Relaxed structures: R-3c GaF3(11-20) on P21/c ZrO2(110)

1 cell of GaF3(11-20) on 1 of ZrO2(110), with [1-10-1] along [001]; the film is strained by +3.4% and +1.8% in the plane and −0.4% along its normal. The learned potential PET-MAD placed the film on the substrate, for up to three pairs of terminations. DFT then relaxed up to 6 Å on each side of the interface, with the rest of the substrate held and the rest of the film rigid, and the same atoms of each slab alone.

The interface (48 F, 16 Ga, 40 O and 20 Zr atoms), relaxed in r2SCAN+rVV10:
124
Lattice="5.3182 0 0 -0.8306 7.2795 0 0 0 50.4" pbc="T T F"
O 2.781 4.173 6.81
O 0.261 4.269 6.865
O 3.083 7.166 6.941
O 1.305 0.494 7.147
Zr 1.434 2.585 7.184
Zr 1.538 5.926 7.311
O -0.242 2.266 8.305
Zr 4.104 4.085 8.438
Zr 4.939 0.221 8.592
O 2.435 2.708 8.835
O 0.057 5.817 8.901
O 2.694 5.721 9.017
O 1.086 0.74 10.446
O 3.739 0.65 10.365
O 4.097 3.644 10.535
Zr 1.443 6.253 10.676
Zr 2.371 2.401 10.88
O 1.437 4.216 11.119
O -0.305 5.966 11.848
Zr 4.959 0.512 12.157
Zr -0.304 3.964 12.35
O 2.354 6.591 12.456
O 0.927 2.185 12.565
O 3.587 2.24 12.618
O 3.727 4.419 14.011
O 1.068 4.474 14.064
O 4.96 0.068 14.172
Zr 2.3 2.695 14.279
Zr 2.355 6.147 14.472
O 2.301 0.693 14.78
O 0.525 2.43 15.487
Zr -0.359 4.255 15.795
Zr 0.526 0.428 15.988
O 3.184 3.055 16.095
O 0.927 5.928 16.203
O 3.587 5.983 16.256
O 4.558 0.883 17.649
O 1.899 0.938 17.702
O -0.358 3.811 17.811
Zr 2.3 6.438 17.917
Zr 3.185 2.611 18.11
O 2.301 4.436 18.418
O 0.515 6.172 19.118
Zr 0.47 0.717 19.441
Zr 0.535 4.167 19.612
O 3.172 6.812 19.738
O 1.763 2.384 19.84
O 4.419 2.473 19.907
O 1.917 4.649 21.261
O 4.558 4.649 21.313
O 0.47 0.283 21.458
Zr 3.129 2.924 21.582
Zr 3.155 6.385 21.768
O 3.109 0.937 22.007
O 1.356 2.664 22.784
Zr 0.482 4.489 22.98
Zr 1.393 0.631 23.252
O 1.651 6.104 23.262
O 3.94 3.39 23.468
O 4.364 6.36 23.601
F 2.974 0.748 24.72
F 0.01 1.37 24.745
F 0.468 4.179 25.008
Ga 4.085 3.266 25.307
Ga 3.589 6.848 25.258
F 3.392 5.008 25.702
F 2.472 2.722 26.16
F -0.006 6.831 26.169
F -0.301 2.713 26.859
F 2.678 7.135 26.905
F 1.247 4.869 27.308
Ga 1.399 3.054 27.714
Ga 1.018 6.681 27.751
F 1.563 1.227 28.171
F 3.016 3.428 28.641
F -0.607 6.265 28.646
F 0.371 3.432 29.265
F 2.034 6.306 29.293
F 4.283 1.222 29.608
Ga 4.075 3.043 30.161
Ga 3.666 6.684 30.162
F 3.864 4.864 30.735
F 2.46 2.602 31.048
F -0.031 7.12 31.039
F -0.214 2.629 31.694
F 2.641 7.097 31.701
F 1.21 4.864 31.99
Ga 1.423 3.044 32.567
Ga 1.001 6.682 32.567
F 1.62 1.225 33.14
F 3.044 3.48 33.444
F -0.615 6.242 33.454
F 0.397 3.457 34.107
F 2.029 6.269 34.1
F 4.285 1.224 34.395
Ga 4.075 3.043 34.972
Ga 3.666 6.684 34.973
F 3.864 4.864 35.546
F -0.031 7.12 35.85
F 2.46 2.602 35.859
F -0.214 2.629 36.506
F 2.641 7.097 36.512
F 1.21 4.864 36.801
Ga 1.423 3.044 37.379
Ga 1.001 6.682 37.378
F 1.622 1.222 37.935
F 3.045 3.468 38.264
F -0.625 6.264 38.263
F 0.405 3.457 38.919
F 2.016 6.274 38.922
F 4.285 1.223 39.272
Ga 4.109 3.057 39.791
Ga 3.632 6.671 39.792
F 3.867 4.864 40.332
F 2.519 2.604 40.663
F -0.1 7.12 40.672
F -0.229 2.695 41.401
F 1.206 4.865 41.401
F 2.652 7.037 41.403
Ga 1.45 3.078 42.124
Ga 0.976 6.656 42.13
F 1.62 1.228 42.632
F 2.24 3.683 43.539
F 0.236 6.05 43.568

The slab of P21/c ZrO2(110) alone (40 O and 20 Zr atoms), relaxed in r2SCAN+rVV10:
60
Lattice="5.3182 0 0 -0.8306 7.2795 0 0 0 30.24" pbc="T T F"
O 2.781 4.173 6.797
O 0.261 4.269 6.852
O 3.083 7.166 6.928
O 1.305 0.494 7.134
Zr 1.434 2.585 7.171
Zr 1.538 5.926 7.298
O -0.242 2.266 8.292
Zr 4.104 4.085 8.425
Zr 4.939 0.221 8.579
O 2.435 2.708 8.822
O 0.057 5.817 8.888
O 2.694 5.721 9.004
O 1.086 0.74 10.433
O 3.739 0.65 10.352
O 4.097 3.644 10.522
Zr 1.443 6.253 10.663
Zr 2.371 2.401 10.867
O 1.437 4.216 11.106
O -0.305 5.966 11.835
Zr 4.959 0.512 12.144
Zr -0.304 3.964 12.337
O 2.354 6.591 12.443
O 0.927 2.185 12.552
O 3.587 2.24 12.605
O 3.727 4.419 13.998
O 1.068 4.474 14.051
O 4.96 0.068 14.159
Zr 2.3 2.695 14.266
Zr 2.355 6.147 14.458
O 2.301 0.693 14.767
O 0.525 2.43 15.474
Zr -0.359 4.255 15.782
Zr 0.526 0.428 15.975
O 3.184 3.055 16.081
O 0.927 5.928 16.19
O 3.587 5.983 16.243
O 4.558 0.883 17.636
O 1.899 0.938 17.689
O -0.358 3.811 17.798
Zr 2.3 6.438 17.904
Zr 3.185 2.611 18.097
O 2.301 4.436 18.405
O 0.557 6.184 19.145
Zr 0.457 0.718 19.381
Zr 0.551 4.147 19.579
O 3.216 6.751 19.718
O 1.743 2.38 19.809
O 4.409 2.467 19.888
O 4.612 4.676 21.234
O 0.376 0.428 21.426
O 1.93 4.583 21.351
Zr 3.206 2.895 21.652
Zr 3.21 6.316 21.816
O 3.049 0.85 21.924
Zr 0.464 4.472 22.944
Zr 1.395 0.542 23.071
O 1.537 2.629 23.107
O 4.247 3.22 23.29
O 1.747 6.133 23.384
O 4.54 6.224 23.435

The strained slab of R-3c GaF3(11-20) alone (48 F and 16 Ga atoms), relaxed in r2SCAN+rVV10:
64
Lattice="5.3182 0 0 -0.8306 7.2795 0 0 0 33.6" pbc="T T F"
F 4.832 3.681 7.016
F 2.89 6.072 7.03
F 4.292 1.235 7.979
Ga 4.103 3.084 8.457
Ga 3.644 6.666 8.46
F 2.418 2.712 9.178
F 3.877 4.875 9.18
F 0.014 7.037 9.178
F -0.147 2.628 9.921
F 2.579 7.128 9.925
F 1.219 4.876 10.26
Ga 1.446 3.067 10.789
Ga 0.985 6.684 10.79
F 1.628 1.236 11.304
F 3.06 3.465 11.666
F -0.629 6.284 11.664
F 0.39 3.473 12.322
F 2.041 6.282 12.323
F 4.289 1.236 12.648
Ga 4.08 3.055 13.199
Ga 3.671 6.696 13.2
F 3.868 4.877 13.773
F 2.465 2.614 14.086
F -0.026 7.132 14.077
F -0.21 2.641 14.732
F 2.646 7.109 14.739
F 1.215 4.876 15.028
Ga 1.427 3.057 15.605
Ga 1.006 6.694 15.605
F 1.625 1.237 16.178
F 3.049 3.493 16.483
F -0.61 6.254 16.492
F 0.402 3.469 17.145
F 2.034 6.281 17.138
F 4.29 1.236 17.434
Ga 4.08 3.055 18.011
Ga 3.671 6.696 18.011
F 3.868 4.877 18.584
F 2.465 2.614 18.898
F -0.026 7.132 18.888
F -0.21 2.641 19.544
F 2.646 7.109 19.551
F 1.215 4.876 19.839
Ga 1.427 3.057 20.417
Ga 1.006 6.694 20.416
F 1.627 1.234 20.973
F 3.05 3.48 21.302
F -0.62 6.276 21.301
F 0.41 3.47 21.958
F 2.021 6.286 21.96
F 4.29 1.235 22.311
Ga 4.114 3.069 22.829
Ga 3.637 6.683 22.83
F 3.872 4.876 23.37
F 2.524 2.616 23.702
F -0.095 7.132 23.71
F -0.224 2.707 24.44
F 1.211 4.877 24.439
F 2.657 7.049 24.441
Ga 1.455 3.09 25.163
Ga 0.981 6.668 25.168
F 1.625 1.24 25.67
F 2.245 3.695 26.577
F 0.241 6.062 26.606
